Relaxed structures from a DFT study of these cases:
- W on Si's site in TiSi2 (Fddd)
- W on Ti's site in TiSi2 (Fddd)

They can include metastable forms and reference structures, such as a clean host or a free molecule. Learned potentials proposed many of the starting structures, and made any amorphous part.

A periodic cell (Si128Ti63W), relaxed in r2SCAN:
192
Lattice="9.5576 8.2293 8.5228 -9.5576 -8.2293 8.5228 9.5576 -8.2293 -8.5228" pbc="T T T"
Si 8.363 -8.948 -6.393
Si 4.778 -11.006 -4.258
Si 7.169 -9.564 -4.261
Ti 4.779 -8.229 -4.263
Ti 9.558 -8.224 -4.261
Si 7.168 -6.889 -4.264
Si 4.781 -5.45 -4.262
Si 9.561 -5.447 -4.256
Si 3.587 -13.069 -2.13
Ti 3.58 -10.284 -2.127
Si 5.973 -8.949 -2.134
Si 3.586 -7.506 -2.133
Si 8.362 -7.509 -2.13
Ti 5.974 -6.172 -2.131
Ti 10.754 -6.175 -2.129
Si 3.587 -4.834 -2.133
Si 8.36 -4.839 -2.132
Si 13.143 -4.838 -2.129
Si 5.977 -3.394 -2.134
Si 10.759 -3.395 -2.132
Ti 3.586 -2.057 -2.132
Ti 13.138 -2.06 -2.135
Si 2.386 -13.677 -0.005
Ti 0.003 -12.342 0.002
Ti 4.772 -12.341 0.006
Si 2.401 -11.042 0.006
Si 4.778 -9.568 -0.002
Ti 2.387 -8.231 0.002
Ti 7.164 -8.23 0
Si 4.777 -6.891 -0.004
Si 9.556 -6.894 0.001
Si 7.168 -5.45 0
Si 11.947 -5.452 0
Si 2.392 -5.448 -0.004
Ti 0 -4.12 0
Ti 4.78 -4.113 -0.002
Ti 9.558 -4.114 -0.003
Si 2.39 -2.777 -0.001
Si 7.169 -2.777 -0.004
Si 11.95 -2.779 0.001
Si -0.001 -1.337 -0.001
Si 4.778 -1.335 0
Si 9.554 -1.336 0.001
Si 14.336 -1.338 -0.004
Ti 7.168 0 0.002
Ti 16.725 -0.002 -0.002
Ti -1.19 -14.394 2.128
Si 1.195 -13.059 2.131
Si -1.202 -11.626 2.121
Si 3.592 -11.626 2.14
W 1.195 -10.287 2.131
Ti 5.969 -10.287 2.131
Si 8.361 -8.951 2.131
Si -1.202 -8.947 2.14
Si 3.592 -8.947 2.121
Si 1.195 -7.514 2.131
Si 5.976 -7.504 2.131
Ti -1.19 -6.18 2.134
Ti 3.579 -6.18 2.128
Ti 8.362 -6.172 2.131
Si 1.195 -4.824 2.131
Si 5.972 -4.836 2.129
Si 10.752 -4.835 2.131
Si -1.195 -3.396 2.132
Si 3.584 -3.396 2.13
Si 8.363 -3.395 2.129
Si 13.142 -3.395 2.132
Ti 1.195 -2.057 2.131
Ti 5.973 -2.057 2.131
Ti 10.752 -2.057 2.131
Ti 15.531 -2.057 2.131
Si 3.584 -0.719 2.132
Si 8.363 -0.719 2.132
Si 13.142 -0.719 2.129
Si 1.195 0.71 2.131
Si 5.972 0.722 2.132
Si 10.752 0.72 2.131
Si 15.533 0.722 2.129
Ti 8.362 2.058 2.131
Ti 13.143 2.058 2.131
Ti -2.383 -12.341 4.255
Ti 2.387 -12.342 4.26
Si -4.777 -11.008 4.26
Si -0.011 -11.042 4.255
Si 4.778 -11.005 4.264
Si -2.389 -9.568 4.264
Si 7.166 -9.566 4.26
Si 2.401 -9.531 4.255
Ti -4.775 -8.23 4.261
Ti 0.003 -8.231 4.26
Ti 4.772 -8.232 4.255
Si -2.388 -6.891 4.265
Si 2.386 -6.896 4.266
Si 7.166 -6.894 4.261
Si -4.779 -5.45 4.262
Si 4.779 -5.454 4.258
Si 9.558 -5.452 4.261
Si -0.003 -5.448 4.265
Ti -2.391 -4.113 4.263
Ti 2.389 -4.12 4.262
Ti 7.168 -4.115 4.26
Ti 11.946 -4.114 4.265
Si -0.001 -2.777 4.262
Si 4.778 -2.78 4.262
Si 9.554 -2.779 4.26
Si 2.39 -1.337 4.262
Si 7.169 -1.338 4.265
Si 11.95 -1.336 4.26
Ti 4.78 -0.002 4.263
Ti 9.558 -0.001 4.265
Si 2.392 1.334 4.265
Si 7.168 1.336 4.262
Si 11.947 1.337 4.261
Si 4.777 2.776 4.265
Si 9.556 2.779 4.261
Ti 7.164 4.116 4.261
Ti 11.946 4.114 4.261
Ti -1.191 -10.284 6.388
Si -3.584 -8.949 6.395
Si 1.188 -8.949 6.391
Si 5.97 -8.95 6.389
Si -5.972 -7.509 6.391
Si -1.196 -7.506 6.394
Si 3.587 -7.504 6.391
Si 8.36 -7.51 6.39
Ti -3.585 -6.172 6.392
Ti 1.193 -6.169 6.394
Ti 5.973 -6.172 6.392
Ti 10.751 -6.175 6.39
Si -1.197 -4.834 6.394
Si 3.585 -4.835 6.393
Si 8.361 -4.838 6.39
Si -3.587 -3.394 6.396
Si 1.196 -3.393 6.393
Si 5.974 -3.395 6.389
Si 10.746 -3.395 6.394
Ti -1.196 -2.057 6.393
Ti 3.586 -2.057 6.393
Ti 8.367 -2.06 6.396
Si 1.194 -0.722 6.393
Si 5.977 -0.72 6.396
Si 10.759 -0.72 6.394
Si 3.587 0.72 6.394
Si 8.36 0.725 6.393
Ti 5.974 2.058 6.392
Ti 10.754 2.06 6.39
Si 8.362 3.394 6.391
Si 5.973 4.835 6.395
Si 10.751 4.837 6.391
Ti 8.361 6.172 6.391
Ti -7.169 -8.224 8.523
Ti 2.389 -8.23 8.52
Si -4.778 -6.889 8.526
Si 0 -6.892 8.523
Si 4.779 -6.894 8.523
Si 9.555 -6.896 8.519
Si -2.392 -5.45 8.523
Si 2.391 -5.45 8.523
Si 7.17 -5.453 8.519
Ti 0.001 -4.115 8.523
Ti 4.783 -4.114 8.523
Si -2.391 -2.778 8.525
Si 2.39 -2.778 8.523
Si 7.169 -2.776 8.521
Si -0.001 -1.336 8.523
Si 4.78 -1.336 8.525
Si 9.546 -1.302 8.529
Ti 2.389 0 8.523
Ti 7.175 -0.003 8.529
Si 4.781 1.336 8.523
Si 9.561 1.333 8.518
Si 7.168 2.775 8.526
Ti 4.779 4.114 8.524
Si 7.169 5.45 8.522
Ti -5.979 -6.164 10.657
Si -3.582 -4.84 10.653
Si 1.195 -4.836 10.654
Si 5.971 -4.84 10.654
Si -1.197 -3.393 10.653
Si 3.586 -3.393 10.654
Ti 1.195 -2.057 10.654
Ti 5.978 -2.057 10.654
Si 3.586 -0.722 10.653
Si 1.195 0.721 10.654
Si 5.971 0.726 10.653
Ti 3.585 2.057 10.653
Si 5.975 3.393 10.655
Si -0.001 -2.778 12.784
Si 2.39 -1.336 12.784
Ti 0.001 0 12.784
Si 2.391 1.336 12.784
Si 1.196 -0.722 14.914

A periodic cell (Si127Ti64W), relaxed in r2SCAN:
192
Lattice="9.5576 8.2293 8.5228 -9.5576 -8.2293 8.5228 9.5576 -8.2293 -8.5228" pbc="T T T"
Si 8.37 -8.95 -6.35
Ti 8.361 -6.196 -6.403
Ti 4.775 -8.229 -4.258
Si 9.574 -5.48 -4.261
Ti 7.171 -4.115 -4.26
Si 7.157 -9.572 -4.241
Ti 9.52 -8.217 -4.171
Si 7.158 -6.894 -4.244
Si 3.589 -13.058 -2.135
Ti 3.584 -10.286 -2.129
Si 5.961 -8.941 -2.117
Si 3.58 -7.507 -2.128
Si 8.342 -7.487 -2.081
Ti 5.965 -6.165 -2.124
Ti 10.741 -6.16 -2.096
Si 3.584 -4.833 -2.136
Si 8.358 -4.829 -2.127
Si 13.134 -4.828 -2.122
Si 5.976 -3.391 -2.131
Si 10.747 -3.39 -2.128
Si 0.038 -15.084 -0.029
Si 2.373 -13.709 0
Ti 0.006 -12.333 -0.002
Ti 4.776 -12.344 -0.001
Si 2.388 -11.005 -0.002
Si 0.002 -9.564 0.001
Si 4.774 -9.57 0.007
Ti 2.388 -8.231 0.001
Ti 7.16 -8.235 0.016
Si 0.002 -6.891 -0.001
Si 4.777 -6.9 0.003
Si 9.556 -6.892 0.021
Si 2.393 -5.454 -0.002
Si 7.169 -5.452 0.003
Si 11.949 -5.447 0.011
Ti 0.002 -4.099 0.002
Ti 4.784 -4.121 -0.006
Ti 9.556 -4.115 0.004
Si 2.414 -2.803 -0.029
Si 7.171 -2.778 0.002
Si 11.946 -2.773 0
Si 0.044 -1.291 0.021
Si 4.79 -1.342 -0.02
Si 9.559 -1.336 -0.001
Si 14.335 -1.335 0.002
Ti 11.949 0.002 0.001
Ti 16.727 -0.008 0
Si 1.195 -13.189 2.131
Si -1.182 -11.639 2.133
Si 3.571 -11.639 2.128
Ti 1.195 -10.296 2.131
Ti 5.971 -10.291 2.137
Si -1.192 -8.953 2.128
Si 3.581 -8.953 2.133
Si 8.36 -8.95 2.138
Si 1.195 -7.52 2.131
Si 5.971 -7.508 2.139
Ti -1.194 -6.178 2.13
Ti 3.583 -6.178 2.131
Ti 8.358 -6.17 2.134
Si 1.195 -4.865 2.131
Si 5.974 -4.837 2.129
Si 10.752 -4.829 2.131
Si -1.214 -3.384 2.136
Si 3.604 -3.384 2.126
Si 8.364 -3.394 2.133
Si 13.14 -3.394 2.129
Ti 1.195 -2.149 2.131
Ti 10.752 -2.054 2.131
Ti 5.965 -2.05 2.129
Ti 15.54 -2.05 2.133
Si 3.577 -0.721 2.089
Si 8.365 -0.721 2.128
Si 13.14 -0.721 2.133
W 1.195 0.491 2.131
Si 5.968 0.713 2.123
Si 10.752 0.72 2.131
Si 15.537 0.713 2.138
Ti 3.586 2.033 2.142
Ti 8.362 2.059 2.131
Si 9.555 -5.447 4.25
Si 2.346 -1.291 4.241
Ti 2.384 -12.333 4.264
Si 0.001 -11.005 4.263
Si 4.773 -11.009 4.259
Si -2.385 -9.57 4.255
Si 2.387 -9.564 4.26
Si 7.17 -9.567 4.269
Ti 0.001 -8.231 4.261
Ti 4.776 -8.228 4.265
Ti 9.554 -8.224 4.253
Si -2.387 -6.9 4.259
Si 2.387 -6.891 4.262
Si 7.168 -6.892 4.261
Si -0.004 -5.454 4.263
Si 4.779 -5.45 4.26
Ti -2.395 -4.121 4.267
Ti 2.388 -4.099 4.259
Ti 7.166 -4.113 4.261
Ti 11.949 -4.115 4.258
Si -0.025 -2.803 4.29
Si 4.787 -2.789 4.263
Si 9.558 -2.773 4.262
Si 14.334 -2.778 4.259
Si 7.169 -1.335 4.259
Si 11.945 -1.336 4.263
Ti 4.777 -0.008 4.262
Ti 9.556 0.002 4.26
Si 7.163 1.337 4.26
Si 11.945 1.339 4.261
Si 2.352 1.374 4.291
Si 4.766 2.771 4.274
Si 9.555 2.78 4.261
Si 14.336 2.779 4.258
Ti 7.166 4.113 4.262
Si -5.952 -7.487 6.343
Ti -5.968 -10.284 6.371
Ti -1.194 -10.286 6.391
Ti 3.583 -10.286 6.39
Si -3.572 -8.941 6.379
Si 1.196 -8.948 6.392
Si 5.973 -8.947 6.397
Si -1.19 -7.507 6.39
Si 3.586 -7.505 6.396
Si 8.375 -7.501 6.395
Ti -3.576 -6.165 6.386
Ti 1.197 -6.169 6.393
Ti 5.978 -6.172 6.391
Ti 10.764 -6.16 6.357
Si -1.194 -4.833 6.397
Si 3.582 -4.832 6.39
Si 8.37 -4.828 6.384
Si -3.586 -3.391 6.392
Si 1.196 -3.388 6.398
Si 5.976 -3.393 6.393
Si 10.757 -3.39 6.39
Ti -1.2 -2.055 6.413
Ti 8.364 -2.057 6.394
Ti 3.577 -2.045 6.377
Si 1.199 -0.718 6.426
Si 5.974 -0.718 6.387
Si 10.751 -0.718 6.392
Si 3.572 0.728 6.389
Si 8.361 0.725 6.389
Ti 5.969 2.057 6.393
Ti 10.75 2.06 6.391
Si 8.365 3.398 6.395
Si 5.971 4.836 6.391
Si 10.751 4.842 6.386
Ti 8.37 6.185 6.408
Ti -7.131 -8.217 8.432
Ti -2.385 -8.229 8.519
Si -4.769 -6.894 8.506
Si 0.002 -6.891 8.523
Si 4.784 -6.892 8.525
Si -2.389 -5.451 8.526
Si 7.181 -5.459 8.51
Si 2.392 -5.449 8.523
Ti 0.001 -4.111 8.526
Ti 4.781 -4.117 8.522
Si -2.396 -2.784 8.531
Si 2.396 -2.774 8.522
Si 7.174 -2.78 8.525
Si -0.003 -1.336 8.538
Si 4.777 -1.338 8.516
Ti 2.393 0.005 8.531
Ti 7.171 0.001 8.519
Si 4.779 1.337 8.523
Si 7.168 2.78 8.524
Ti 4.781 4.116 8.524
Si 7.16 5.44 8.521
Si 5.988 -4.846 10.647
Ti 5.976 -2.062 10.647
Si 3.587 -0.721 10.647
Si 5.976 0.722 10.646
Ti 3.585 -6.17 10.653
Si -3.598 -4.846 10.66
Si 1.195 -4.837 10.654
Si -1.199 -3.398 10.657
Si 3.588 -3.398 10.65
Ti 1.195 -2.062 10.654
Si 1.195 0.714 10.654
Ti 3.589 2.059 10.65
Si 5.973 3.393 10.655
Ti 2.389 -4.111 12.781
Si -0.006 -2.774 12.785
Si 4.785 -2.784 12.776
Si 2.393 -1.336 12.769
Ti 4.787 -0.006 12.768
Si 2.391 1.337 12.764
Si 4.778 2.778 12.781
Si 1.191 -0.718 14.881
